Relaxed point defects in Mg4InGa7Te16 (P1)

Each is one defect in a periodic cell, named by the atoms that it adds and removes. Nearby atoms may have rearranged, and its site needn't be the most stable one. Unless it was free, the lattice is the bulk crystal's, which may come from another functional.

One Te vacancy (Ga14In2Mg8Te31, charge +2), relaxed in r2SCAN:
55
Lattice="8.7553 -8.7566 -0.0006 -8.7616 -8.7629 -0.0003 -8.7583 -0.0038 -12.0357" pbc="T T T"
Mg -8.734 -8.789 -11.986
Ga -4.412 -4.395 -12.026
Te -15.143 -8.487 -10.683
Te -10.962 -4.202 -10.676
Te -6.672 -13.211 -10.642
Te -10.929 -13.004 -10.618
Te -11.102 -8.825 -10.55
Te -2.339 -8.656 -10.644
Te -6.357 -8.628 -10.585
Te -6.657 -4.48 -10.609
Mg -5.856 -2.068 -9.49
Ga -2.853 -10.774 -9.424
Ga -6.545 -15.286 -8.999
Ga -10.944 -10.892 -8.981
Mg -6.597 -10.906 -9.035
Ga -6.439 -6.591 -9.001
Mg -11.076 -6.53 -9.007
Mg -2.222 -6.48 -8.917
Te -8.665 -6.685 -7.5
Te -8.84 -10.889 -7.376
Te 0.122 -6.674 -7.398
Te -4.52 -15.169 -7.309
Te -4.288 -11.052 -7.316
Te -4.486 -6.411 -7.267
Te -4.253 -2.285 -7.292
Ga -8.754 -13.179 -6.071
Ga -4.374 -17.471 -6.036
Ga -4.364 -8.713 -6.011
Ga -8.71 -4.967 -5.624
Te -2.284 -13.242 -4.67
Te -6.438 -13.008 -4.707
Te 2.076 -8.91 -4.68
Te -2.108 -8.704 -4.657
Te -2.257 -4.476 -4.723
Te -6.411 -4.279 -4.654
Te -6.652 -8.907 -4.62
Te -10.889 -8.667 -4.635
In 2.151 -6.555 -3.056
Ga -2.132 -6.542 -3.123
Ga -2.205 -15.352 -3.033
Mg -2.14 -10.96 -2.969
Mg -2.142 -2.238 -3.039
Ga -6.617 -11.017 -2.937
Ga 2.117 -10.95 -2.929
In -6.553 -6.625 -2.943
Te -0.139 -15.155 -1.418
Te 0.09 -11.158 -1.376
Te -4.482 -10.918 -1.394
Te 4.282 -10.905 -1.443
Te -4.194 -6.706 -1.38
Te 4.46 -6.695 -1.376
Te -0.123 -6.406 -1.438
Te 0.083 -2.429 -1.413
Ga 4.287 -13.139 -0.049
Mg 0.037 -0.072 -0.027

One Te vacancy (Ga14In2Mg8Te31, charge -2), relaxed in r2SCAN:
55
Lattice="8.7553 -8.7566 -0.0006 -8.7616 -8.7629 -0.0003 -8.7583 -0.0038 -12.0357" pbc="T T T"
Te -6.607 -13.218 -10.668
Te -10.955 -13.051 -10.691
Te -2.292 -8.804 -10.677
Te -15.345 -8.567 -10.732
Te -11.138 -8.848 -10.61
Te -6.425 -8.636 -10.585
Te -6.684 -4.438 -10.613
Te -10.884 -4.248 -10.616
Ga -6.518 -15.344 -9.076
Ga -11.004 -10.926 -9.059
Mg -6.612 -2.067 -9.089
Mg -6.524 -10.91 -9.034
Ga -2.166 -10.859 -9.042
Mg -10.974 -6.58 -9.012
Ga -6.545 -6.572 -9.019
Mg -2.25 -6.587 -9.049
Te -8.871 -10.915 -7.46
Te 0.107 -6.65 -7.475
Te -4.495 -15.227 -7.363
Te -4.248 -11.017 -7.378
Te -0.088 -10.942 -7.357
Te -8.651 -6.662 -7.416
Te -4.482 -6.442 -7.359
Te -4.33 -2.28 -7.426
Ga -8.781 -13.179 -6.098
Ga -13.076 -8.77 -6.044
Ga -4.38 -8.733 -6.029
Ga -8.752 -4.458 -5.937
Te -6.467 -13.02 -4.748
Te 2.136 -8.922 -4.653
Te -2.278 -4.5 -4.743
Te -6.607 -8.816 -4.631
Te -10.913 -8.707 -4.609
Te -2.135 -8.689 -4.62
Te -6.444 -4.417 -4.588
Te -2.125 -13.52 -4.422
Mg -2.163 -11.088 -3.073
Ga -6.608 -10.935 -3.062
In 2.21 -6.557 -3.059
Ga -2.157 -6.534 -3.083
Mg -2.162 -2.247 -3.094
Ga 2.171 -11.075 -3.004
Ga -1.746 -15.624 -2.521
In -7.009 -6.616 -2.46
Te 0.096 -11.148 -1.45
Te -4.494 -10.9 -1.464
Te -0.086 -6.385 -1.479
Te 0.094 -2.143 -1.486
Te 4.3 -10.89 -1.438
Te -4.14 -6.631 -1.353
Te 4.409 -6.635 -1.341
Mg -0.114 -17.07 -0.436
Mg -0.003 -8.787 0
Ga -4.335 -4.364 -0.019
Ga 4.279 -4.359 -0.02

One Mg vacancy (Ga14In2Mg7Te32, charge -2), relaxed in r2SCAN:
55
Lattice="8.7553 -8.7566 -0.0006 -8.7616 -8.7629 -0.0003 -8.7583 -0.0038 -12.0357" pbc="T T T"
Ga -4.426 -13.126 -12.022
Mg -8.718 -0.032 -12.003
Te -6.669 -13.237 -10.628
Te -10.965 -13.039 -10.639
Te -11.075 -8.837 -10.595
Te -2.33 -8.842 -10.577
Te -15.109 -8.649 -10.601
Te -6.374 -8.636 -10.613
Te -6.645 -4.491 -10.613
Te -10.949 -4.286 -10.595
Ga -6.519 -15.354 -9.014
Ga -11.014 -10.917 -9.046
Mg -6.528 -10.9 -9.047
Ga -2.255 -10.908 -8.994
Mg -10.97 -6.606 -8.973
Ga -6.517 -6.606 -9.009
Mg -2.239 -6.575 -8.997
Mg -6.553 -2.16 -9.039
Te -8.866 -10.926 -7.455
Te -0.105 -10.926 -7.426
Te -8.636 -6.669 -7.406
Te 0.1 -6.69 -7.415
Te -4.485 -15.173 -7.322
Te -4.307 -11.015 -7.324
Te -4.483 -6.457 -7.319
Te -4.296 -2.258 -7.347
Ga -0.018 -4.423 -6.086
Ga -4.363 -17.475 -6.035
Ga -0.087 -13.185 -6.015
Ga -4.291 -8.722 -5.953
Te -6.49 -13.001 -4.712
Te -2.272 -4.478 -4.717
Te -6.458 -4.249 -4.709
Te -2.242 -13.078 -4.606
Te -6.653 -8.904 -4.62
Te 2.143 -8.906 -4.622
Te -10.892 -8.652 -4.623
Te -2.216 -8.854 -4.418
Ga -2.174 -15.193 -3.154
Ga -2.138 -6.607 -3.163
In -6.586 -6.541 -3.037
In 2.177 -6.545 -3.04
Mg -2.145 -2.226 -3.036
Ga -6.556 -10.988 -2.884
Ga 2.093 -11.024 -2.882
Te -0.043 -11.094 -1.581
Te -4.336 -10.982 -1.582
Te -0.13 -15.174 -1.447
Te 4.301 -10.908 -1.421
Te -4.242 -6.638 -1.404
Te 4.515 -6.648 -1.412
Te -0.125 -6.413 -1.449
Te 0.084 -2.377 -1.415
Ga -4.455 -13.056 -0.048
Mg 0.046 -8.872 -0.042

One Mg vacancy (Ga14In2Mg7Te32, charge -1, atomic moments summing to 0.6 μB), relaxed in r2SCAN:
55
Lattice="8.7553 -8.7566 -0.0006 -8.7616 -8.7629 -0.0003 -8.7583 -0.0038 -12.0357" pbc="T T T"
Ga -4.426 -13.111 -12.019
Mg -8.724 -0.098 -11.964
Te -6.668 -13.21 -10.623
Te -10.97 -13.055 -10.641
Te -11.112 -8.878 -10.626
Te -2.365 -8.873 -10.583
Te -6.476 -8.676 -10.638
Te -15.114 -8.631 -10.575
Te -6.677 -4.478 -10.613
Te -10.934 -4.279 -10.623
Ga -6.543 -15.326 -9.003
Ga -11.001 -10.934 -9.048
Mg -6.518 -10.902 -9.003
Ga -2.256 -10.927 -8.989
Mg -10.979 -6.617 -9.037
Ga -6.582 -6.616 -9.041
Mg -2.244 -6.601 -9.012
Mg -6.54 -2.155 -9.023
Te -8.871 -10.903 -7.439
Te -0.1 -10.905 -7.42
Te -8.69 -6.659 -7.393
Te 0.089 -6.678 -7.406
Te -4.522 -6.502 -7.375
Te -4.461 -15.163 -7.335
Te -4.283 -11.05 -7.289
Te -4.278 -2.25 -7.341
Ga -4.353 -17.461 -6.053
Ga -0.037 -4.405 -6.08
Ga -4.304 -8.734 -5.967
Ga -8.765 -4.399 -6.019
Te -6.366 -4.307 -4.765
Te -6.499 -13.011 -4.705
Te 2.129 -8.899 -4.662
Te -2.287 -4.427 -4.707
Te -6.652 -8.921 -4.627
Te -10.889 -8.555 -4.625
Te -2.186 -8.758 -4.48
Te -1.983 -12.842 -4.286
Ga -2.169 -6.551 -3.16
Ga -2.162 -15.172 -3.063
Ga 2.167 -11.056 -3.015
In -6.574 -6.573 -3.032
In 2.176 -6.551 -3.042
Mg -2.156 -2.159 -3.033
Ga -6.563 -10.998 -2.886
Te -0.003 -11.296 -1.675
Te -4.352 -10.983 -1.56
Te -0.133 -6.448 -1.464
Te -0.096 -15.231 -1.401
Te 4.258 -10.876 -1.415
Te 4.5 -6.651 -1.381
Te -4.245 -6.627 -1.388
Te 0.075 -2.412 -1.425
Mg -0.051 -8.929 -0.135
Ga -4.474 -13.059 -0.021

One Ga vacancy (Ga13In2Mg8Te32, charge -2, atomic moments summing to 0.6 μB), relaxed in r2SCAN:
55
Lattice="8.7553 -8.7566 -0.0006 -8.7616 -8.7629 -0.0003 -8.7583 -0.0038 -12.0357" pbc="T T T"
Mg -8.731 -8.802 -12.011
Mg -8.732 -0.037 -11.98
Te -6.111 -13.244 -10.642
Te -10.929 -13.042 -10.621
Te -11.105 -8.825 -10.584
Te -15.14 -8.614 -10.572
Te -6.368 -8.648 -10.593
Te -6.652 -4.488 -10.619
Te -11.384 -4.259 -10.599
Te -2.332 -8.862 -10.541
Mg -6.506 -10.982 -9.084
Ga -6.51 -15.255 -9.041
Ga -2.271 -10.988 -9.008
Ga -11.009 -10.9 -9.029
Ga -6.541 -6.614 -9.01
Mg -2.236 -6.593 -8.986
Mg -11.006 -6.519 -9.024
Mg -6.531 -2.141 -9.044
Te -8.839 -10.915 -7.478
Te -0.102 -10.938 -7.45
Te -8.68 -6.666 -7.428
Te 0.12 -6.625 -7.445
Te -4.484 -15.233 -7.309
Te -4.318 -11.011 -7.3
Te -4.504 -6.435 -7.323
Te -4.287 -2.284 -7.333
Ga -8.767 -4.42 -6.06
Ga -0.035 -4.394 -6.075
Ga -4.372 -17.497 -6.028
Ga -4.376 -8.733 -6.021
Te -2.284 -13.228 -4.687
Te -6.469 -13.013 -4.696
Te 2.076 -8.876 -4.696
Te -2.082 -8.687 -4.726
Te -2.257 -4.471 -4.691
Te -6.491 -4.245 -4.692
Te -6.676 -8.884 -4.642
Te -10.884 -8.682 -4.634
Ga -2.136 -15.303 -3.079
Ga -2.224 -6.601 -3.115
Ga -6.648 -10.985 -2.952
Mg -2.167 -10.944 -3.032
In 2.162 -6.576 -3.038
In -6.465 -6.546 -2.987
Mg -2.307 -2.217 -2.961
Ga 2.223 -10.934 -2.919
Te 0.078 -11.123 -1.451
Te -0.141 -6.416 -1.461
Te -0.079 -15.167 -1.433
Te -4.501 -10.897 -1.408
Te 4.228 -10.941 -1.397
Te -4.19 -6.662 -1.443
Te 4.511 -6.687 -1.387
Te 0.036 -2.369 -1.428
Ga 4.344 -4.378 -0.006

One In vacancy (Ga14InMg8Te32, charge -2, atomic moments summing to 0.6 μB), relaxed in r2SCAN:
55
Lattice="8.7553 -8.7566 -0.0006 -8.7616 -8.7629 -0.0003 -8.7583 -0.0038 -12.0357" pbc="T T T"
Mg 0.015 -8.736 -11.979
Te -6.614 -13.235 -10.621
Te -10.875 -13.019 -10.608
Te -2.37 -8.88 -10.579
Te -11.031 -8.836 -10.617
Te -15.134 -8.622 -10.571
Te -6.409 -8.615 -10.642
Te -6.575 -4.453 -10.644
Te -10.892 -4.315 -10.633
Mg -6.536 -10.883 -9.065
Ga -6.534 -6.576 -9.06
Ga -6.517 -15.333 -8.98
Ga -10.935 -10.898 -9.016
Ga -2.222 -10.95 -9.006
Mg -11.021 -6.609 -8.979
Mg -2.224 -6.589 -9.028
Mg -6.504 -2.149 -9.02
Te -8.804 -10.917 -7.394
Te -0.088 -10.898 -7.417
Te -8.65 -6.658 -7.44
Te 0.093 -6.644 -7.426
Te -4.497 -6.481 -7.366
Te -4.242 -2.221 -7.364
Te -4.504 -15.197 -7.28
Te -4.315 -11.078 -7.341
Ga -4.369 -8.768 -6.059
Ga -8.76 -4.414 -6.062
Ga -0.016 -4.414 -5.991
Ga 4.311 -8.737 -5.929
Te -2.383 -4.42 -4.768
Te -2.246 -13.23 -4.686
Te -6.44 -4.313 -4.721
Te -6.637 -8.991 -4.644
Te -10.896 -8.623 -4.612
Te -2.151 -8.627 -4.646
Te 2.122 -8.831 -4.542
Te -6.78 -13.453 -4.274
Ga 2.165 -10.953 -3.064
In -6.576 -6.617 -3.055
Ga -2.168 -6.453 -3.113
Ga -2.218 -15.274 -2.996
Ga -6.605 -11.147 -2.981
Mg -2.15 -10.959 -3.04
Mg -2.16 -2.2 -3.042
Te -0.074 -6.242 -1.635
Te 0.117 -11.085 -1.469
Te 4.451 -6.589 -1.472
Te -0.079 -15.131 -1.444
Te -4.474 -10.903 -1.429
Te 4.276 -10.924 -1.435
Te -4.244 -6.675 -1.402
Te 0.078 -2.288 -1.424
Mg 0.05 -8.635 -0.167
Ga -4.322 -13.184 -0.046
Ga 4.371 -13.13 -0.002

One interstitial Te atom (Ga14In2Mg8Te33, charge -2), relaxed in r2SCAN:
57
Lattice="8.7553 -8.7566 -0.0006 -8.7616 -8.7629 -0.0003 -8.7583 -0.0038 -12.0357" pbc="T T T"
Mg -0.033 -8.778 -11.978
Mg -8.804 -8.692 -11.997
Ga -4.356 -4.351 -11.944
Te -10.841 -13.009 -10.58
Te -6.44 -8.655 -10.567
Te -15.199 -8.627 -10.556
Te -6.628 -4.473 -10.588
Te -7.27 -13.368 -10.516
Te -2.351 -8.858 -10.477
Te -11.124 -8.805 -10.507
Te -4.358 -13.172 -10.372
Te -10.1 -4.08 -10.271
Mg -6.498 -11.05 -9.093
Ga -6.606 -6.619 -8.965
Mg -2.25 -6.565 -8.955
Mg -11.131 -6.426 -9.017
Mg -6.536 -2.133 -8.991
Ga -6.784 -15.396 -8.906
Ga -10.937 -10.881 -8.942
Ga -2.01 -10.806 -8.774
Te -8.715 -6.674 -7.353
Te -4.625 -15.255 -7.304
Te -4.26 -11.012 -7.322
Te -8.812 -10.9 -7.342
Te -4.534 -6.452 -7.318
Te -4.28 -2.302 -7.328
Te -0.049 -6.763 -7.214
Te 0.093 -10.751 -7.144
Ga -4.382 -8.76 -6.03
Ga 4.328 -8.757 -6.031
Ga -8.76 -4.393 -6.035
Ga -0.042 -4.425 -6.003
Te -2.302 -13.206 -4.706
Te -6.705 -9.011 -4.744
Te -2.123 -8.737 -4.661
Te -10.922 -8.606 -4.701
Te -2.328 -4.47 -4.704
Te -6.49 -4.327 -4.655
Te -6.49 -13.126 -4.633
Te 2.103 -8.914 -4.604
Ga -2.324 -6.618 -3.167
Ga -2.263 -15.284 -3.096
In -6.702 -6.704 -3.089
Mg -2.188 -2.159 -3.098
Ga -6.59 -11.041 -2.98
Mg -2.173 -10.999 -2.981
Ga 2.209 -11.023 -2.944
In 2.068 -6.654 -2.847
Te -4.398 -6.749 -1.564
Te -0.216 -15.177 -1.475
Te 4.332 -10.823 -1.487
Te 0.074 -2.311 -1.489
Te 0.101 -11.056 -1.422
Te -4.485 -10.89 -1.379
Te -0.354 -6.274 -1.42
Te 4.508 -6.638 -1.328
Ga -3.069 -4.432 -0.708

One interstitial Mg atom (Ga14In2Mg9Te32, charge +2), relaxed in r2SCAN:
57
Lattice="8.7553 -8.7566 -0.0006 -8.7616 -8.7629 -0.0003 -8.7583 -0.0038 -12.0357" pbc="T T T"
Ga -4.435 -13.232 -11.963
Ga -13.207 -13.011 -11.97
Mg -4.413 -8.809 -12.023
Te -6.7 -13.278 -10.661
Te -10.937 -13.003 -10.654
Te -6.707 -4.488 -10.669
Te -10.917 -4.278 -10.656
Te -11.186 -8.83 -10.613
Te -15.139 -8.651 -10.629
Te -2.183 -8.818 -10.452
Te -6.641 -8.687 -10.466
Mg -6.575 -2.147 -9.064
Ga -6.555 -15.386 -9.036
Mg -6.6 -11.054 -8.973
Ga -2.286 -11.016 -8.963
Ga -11.05 -10.883 -9.038
Mg -11.011 -6.599 -9.01
Ga -6.549 -6.496 -8.973
Mg -2.241 -6.455 -8.938
Te -4.525 -15.18 -7.358
Te -8.92 -10.89 -7.436
Te -0.133 -10.895 -7.441
Te -8.674 -6.672 -7.424
Te 0.098 -6.671 -7.421
Te -4.334 -2.28 -7.359
Te -4.339 -11.049 -7.33
Te -4.517 -6.437 -7.331
Ga -13.146 -8.726 -6.104
Ga -8.809 -4.405 -6.109
Ga -0.063 -4.4 -6.118
Ga -4.391 -8.738 -6.039
Te -2.31 -13.226 -4.753
Te -6.5 -12.984 -4.769
Te -2.325 -4.482 -4.769
Te -6.491 -4.245 -4.759
Te -6.684 -8.88 -4.66
Te 2.077 -8.876 -4.699
Te -10.905 -8.669 -4.703
Te -2.147 -8.667 -4.661
Ga -2.094 -15.3 -3.194
In 2.039 -6.517 -3.15
Mg -2.065 -2.235 -3.151
Mg -2.19 -10.989 -3.056
Ga 2.03 -10.975 -3.053
In -6.605 -6.53 -3.057
Ga -2.204 -6.525 -3.136
Ga -6.63 -10.989 -2.986
Te 4.29 -11.088 -1.58
Te 4.454 -6.462 -1.554
Te -0.151 -15.143 -1.454
Te -0.17 -6.371 -1.467
Te 0.059 -11.173 -1.436
Te -4.504 -10.851 -1.439
Te -4.277 -6.698 -1.414
Te 0.074 -2.415 -1.447
Mg -8.673 -8.803 -0.076
Mg -0.135 -8.791 -0.087

One interstitial Ga atom (Ga15In2Mg8Te32, charge +3), relaxed in r2SCAN:
57
Lattice="8.7553 -8.7566 -0.0006 -8.7616 -8.7629 -0.0003 -8.7583 -0.0038 -12.0357" pbc="T T T"
Ga -4.387 -8.814 -11.964
Ga -4.409 -13.238 -11.869
Ga -4.406 -4.291 -11.884
Te -6.684 -13.315 -10.612
Te -10.889 -13.037 -10.612
Te -11.115 -8.86 -10.56
Te -15.146 -8.692 -10.591
Te -6.681 -4.521 -10.628
Te -10.881 -4.319 -10.597
Te -2.239 -8.859 -10.461
Te -6.531 -8.722 -10.474
Ga -6.518 -15.429 -8.994
Ga -11.014 -10.917 -8.992
Mg -6.552 -2.175 -9.015
Mg -6.552 -11.116 -8.921
Ga -2.284 -11.085 -8.9
Mg -10.962 -6.645 -8.941
Ga -6.472 -6.496 -8.923
Mg -2.206 -6.47 -8.893
Te -8.878 -10.921 -7.398
Te -0.121 -10.912 -7.399
Te -8.601 -6.72 -7.381
Te 0.13 -6.721 -7.384
Te -4.494 -15.222 -7.317
Te -4.319 -11.091 -7.261
Te -4.462 -6.467 -7.27
Te -4.303 -2.334 -7.328
Ga -13.107 -8.776 -6.087
Ga -8.763 -4.441 -6.063
Ga -0.027 -4.441 -6.074
Ga -4.355 -8.771 -5.975
Te -2.28 -13.29 -4.711
Te -6.464 -13.04 -4.708
Te 2.11 -8.914 -4.675
Te -10.857 -8.721 -4.691
Te -2.295 -4.5 -4.71
Te -6.436 -4.26 -4.696
Te -6.649 -8.922 -4.603
Te -2.115 -8.695 -4.599
Ga -2.034 -15.381 -3.165
In 2.032 -6.579 -3.105
Ga -2.183 -6.549 -3.084
Mg -2.005 -2.247 -3.096
Mg -2.14 -11.045 -3.025
Ga 2.047 -10.975 -3.004
In -6.579 -6.56 -3.019
Ga -6.59 -11.035 -2.935
Te 4.327 -11.008 -1.46
Te 4.476 -6.584 -1.462
Te -0.122 -15.168 -1.412
Te 0.097 -11.238 -1.381
Te -4.45 -10.94 -1.404
Te -4.259 -6.669 -1.364
Te -0.152 -6.4 -1.405
Te 0.116 -2.471 -1.388
Mg -8.652 -8.837 -0.079
Mg -0.108 -8.84 -0.088

One interstitial Ga atom (Ga15In2Mg8Te32, charge +1), loosely relaxed in r2SCAN:
57
Lattice="8.7553 -8.7566 -0.0006 -8.7616 -8.7629 -0.0003 -8.7583 -0.0038 -12.0357" pbc="T T T"
Ga -13.171 -4.496 -12.022
Ga -4.405 -4.348 -12.01
Ga -4.418 -10.416 -10.797
Te -6.685 -13.292 -10.655
Te -10.917 -13.011 -10.628
Te -11.151 -8.845 -10.579
Te -15.115 -8.66 -10.624
Te -6.656 -4.462 -10.646
Te -10.893 -4.264 -10.635
Te -6.593 -8.601 -10.476
Te -2.153 -8.8 -10.445
Ga -6.526 -15.387 -9.037
Mg -6.632 -10.996 -8.978
Ga -11.027 -10.904 -9.004
Mg -10.977 -6.589 -9.002
Ga -6.528 -6.475 -8.955
Mg -6.511 -2.147 -9.044
Ga -2.112 -10.968 -8.902
Mg -2.231 -6.467 -8.924
Te -4.498 -15.189 -7.353
Te -4.288 -11.021 -7.359
Te -8.901 -10.923 -7.386
Te -8.649 -6.669 -7.407
Te 0.124 -6.684 -7.423
Te -0.013 -10.917 -7.343
Te -4.495 -6.416 -7.298
Te -4.304 -2.287 -7.319
Ga -13.12 -8.726 -6.07
Ga -0.013 -4.444 -6.069
Ga -4.352 -8.735 -6.038
Ga -8.781 -4.448 -6.03
Te -2.308 -13.215 -4.714
Te -6.442 -13.028 -4.73
Te -6.643 -8.912 -4.657
Te -2.107 -8.671 -4.66
Te -10.888 -8.623 -4.661
Te -2.281 -4.493 -4.73
Te -6.463 -4.277 -4.708
Te 2.121 -8.862 -4.64
Ga -2.183 -15.272 -3.093
Ga -2.163 -6.548 -3.112
Mg -2.048 -2.215 -3.139
Ga -6.581 -11.017 -2.977
Mg -2.159 -10.981 -3.032
Ga 2.086 -10.99 -3.015
In -6.586 -6.575 -3.037
In 2.179 -6.53 -3.019
Te 4.327 -11.078 -1.595
Te 0.107 -2.417 -1.45
Te -0.129 -15.156 -1.448
Te 0.089 -11.17 -1.418
Te -4.469 -10.895 -1.414
Te -4.245 -6.767 -1.408
Te 4.505 -6.652 -1.369
Te -0.134 -6.389 -1.444
Mg -8.662 -8.811 -0.068
Mg -0.087 -8.797 -0.042

One interstitial Ga atom (Ga15In2Mg8Te32, charge +2, atomic moments summing to 0.6 μB), relaxed in r2SCAN:
57
Lattice="8.7553 -8.7566 -0.0006 -8.7616 -8.7629 -0.0003 -8.7583 -0.0038 -12.0357" pbc="T T T"
Ga -13.155 -13.111 -12.01
Ga -13.145 -4.529 -11.956
Ga -4.444 -9.889 -11.169
Te -6.656 -4.483 -10.658
Te -6.66 -13.286 -10.645
Te -10.899 -13.005 -10.644
Te -11.132 -8.837 -10.568
Te -15.152 -8.661 -10.609
Te -10.875 -4.286 -10.621
Te -2.126 -8.828 -10.405
Te -6.676 -8.656 -10.42
Ga -6.537 -15.391 -9.014
Ga -11.021 -10.907 -9.008
Mg -10.964 -6.605 -8.967
Mg -6.529 -2.161 -9.044
Mg -6.602 -11.066 -8.934
Ga -2.18 -11.04 -8.888
Ga -6.496 -6.44 -8.93
Mg -2.219 -6.421 -8.912
Te -8.904 -10.933 -7.379
Te -0.049 -10.929 -7.363
Te -8.619 -6.689 -7.39
Te 0.117 -6.7 -7.4
Te -4.502 -15.203 -7.343
Te -4.3 -11.039 -7.33
Te -4.473 -6.44 -7.285
Te -4.304 -2.298 -7.334
Ga -13.115 -8.747 -6.076
Ga -0.027 -4.446 -6.055
Ga -4.351 -8.75 -5.999
Ga -8.767 -4.447 -6.031
Te -2.296 -13.236 -4.721
Te -6.451 -13.028 -4.729
Te 2.116 -8.866 -4.655
Te -10.874 -8.639 -4.677
Te -2.3 -4.488 -4.715
Te -6.44 -4.264 -4.703
Te -6.65 -8.902 -4.639
Te -2.1 -8.67 -4.641
Ga -2.175 -15.293 -3.108
Ga -2.17 -6.541 -3.095
Mg -1.997 -2.204 -3.142
Ga -6.571 -11.017 -2.975
Mg -2.165 -11.001 -3.041
Ga 2.046 -10.971 -3.031
In -6.577 -6.562 -3.022
In 2.171 -6.533 -3.037
Te 4.33 -11.115 -1.57
Te -0.137 -15.152 -1.449
Te 0.084 -11.216 -1.412
Te -4.464 -10.897 -1.41
Te -4.242 -6.765 -1.375
Te 4.5 -6.651 -1.381
Te -0.128 -6.383 -1.442
Te 0.124 -2.445 -1.433
Mg -8.645 -8.815 -0.125
Mg -0.14 -8.818 -0.128

One interstitial In atom (Ga14In3Mg8Te32, charge +3), relaxed in r2SCAN:
57
Lattice="8.7553 -8.7566 -0.0006 -8.7616 -8.7629 -0.0003 -8.7583 -0.0038 -12.0357" pbc="T T T"
In -4.347 -8.781 -12.027
Ga -13.144 -12.973 -11.912
Ga -13.131 -4.486 -11.91
Te -6.656 -13.286 -10.66
Te -10.852 -12.992 -10.662
Te -6.661 -4.484 -10.664
Te -10.838 -4.284 -10.655
Te -11.097 -8.827 -10.604
Te -15.085 -8.655 -10.621
Te -2.069 -8.82 -10.424
Te -6.625 -8.693 -10.434
Ga -6.485 -15.388 -9.032
Ga -10.985 -10.881 -9.031
Mg -10.934 -6.603 -8.997
Mg -6.517 -2.142 -9.049
Mg -6.535 -11.104 -8.941
Ga -2.243 -11.065 -8.931
Ga -6.462 -6.453 -8.943
Mg -2.163 -6.408 -8.916
Te -4.456 -15.172 -7.362
Te -8.858 -10.885 -7.427
Te -0.084 -10.878 -7.433
Te -8.593 -6.681 -7.416
Te 0.169 -6.685 -7.416
Te -4.268 -2.293 -7.36
Te -4.285 -11.055 -7.301
Te -4.433 -6.428 -7.314
Ga -8.761 -13.17 -6.114
Ga -13.07 -8.728 -6.133
Ga -8.737 -4.403 -6.105
Ga -4.326 -8.732 -6.018
Te -2.246 -13.233 -4.754
Te -6.43 -12.988 -4.768
Te -2.269 -4.483 -4.764
Te -6.408 -4.243 -4.757
Te -6.62 -8.886 -4.652
Te 2.148 -8.878 -4.729
Te -10.829 -8.676 -4.725
Te -2.082 -8.658 -4.651
Ga -1.99 -15.322 -3.217
In 2.043 -6.529 -3.18
Mg -1.946 -2.228 -3.171
Mg -2.11 -10.994 -3.061
Ga 2.067 -10.957 -3.082
In -6.551 -6.53 -3.057
Ga -2.157 -6.522 -3.122
Ga -6.559 -10.997 -2.982
Te 4.367 -11.105 -1.601
Te 4.507 -6.415 -1.585
Te -0.12 -6.359 -1.453
Te -0.09 -15.123 -1.445
Te 0.134 -11.202 -1.433
Te -4.425 -10.869 -1.445
Te -4.229 -6.675 -1.401
Te 0.151 -2.44 -1.432
Mg -8.568 -8.801 -0.13
Mg -0.103 -8.804 -0.142

One interstitial In atom (Ga14In3Mg8Te32, charge +1), relaxed in r2SCAN:
57
Lattice="8.7553 -8.7566 -0.0006 -8.7616 -8.7629 -0.0003 -8.7583 -0.0038 -12.0357" pbc="T T T"
Mg -8.735 -17.328 -12.028
Mg -8.741 -8.723 -11.963
In -8.735 -2.766 -10.95
Te -6.772 -13.239 -10.644
Te -10.774 -13.065 -10.609
Te -11.125 -8.899 -10.575
Te -2.369 -8.904 -10.606
Te -6.35 -8.676 -10.6
Te -15.119 -8.632 -10.606
Te -6.311 -4.563 -10.483
Te -11.209 -4.376 -10.462
Ga -6.539 -15.336 -9.037
Ga -10.98 -10.953 -8.992
Mg -6.574 -10.928 -9.027
Mg -2.187 -6.632 -9.006
Ga -2.359 -10.896 -8.896
Mg -10.978 -6.739 -8.9
Ga -6.455 -6.724 -8.934
Mg -6.503 -2.103 -8.949
Te -8.857 -10.91 -7.388
Te -0.144 -10.883 -7.372
Te -8.609 -6.667 -7.39
Te 0.131 -6.711 -7.407
Te -4.52 -15.175 -7.342
Te -4.415 -6.435 -7.305
Te -4.277 -2.27 -7.293
Te -4.376 -11.004 -7.249
Ga -4.408 -17.451 -6.058
Ga -8.784 -4.402 -6.053
Ga -0.016 -4.438 -6.095
Ga -4.292 -8.687 -5.988
Te -2.304 -13.21 -4.731
Te -6.453 -13.067 -4.722
Te -10.908 -8.637 -4.711
Te -2.279 -4.532 -4.737
Te -6.459 -4.234 -4.716
Te -6.586 -8.88 -4.648
Te 2.092 -8.876 -4.622
Te -2.075 -8.657 -4.569
Mg -2.337 -2.227 -3.204
Ga -2.173 -15.288 -3.146
Ga -6.482 -11.026 -3.038
Mg -2.149 -10.994 -3.008
Ga 2.123 -10.983 -2.953
In -6.588 -6.535 -3.049
Ga -2.138 -6.515 -3.034
In 2.16 -6.55 -2.982
Te 0.024 -2.002 -1.79
Te -0.144 -14.997 -1.491
Te 0.084 -11.062 -1.399
Te -4.461 -10.932 -1.371
Te 4.263 -10.904 -1.415
Te -4.273 -6.682 -1.383
Te 4.546 -6.719 -1.412
Te -0.111 -6.279 -1.353
Ga -4.208 -13.198 -0.017
Ga 4.185 -13.145 -0.031
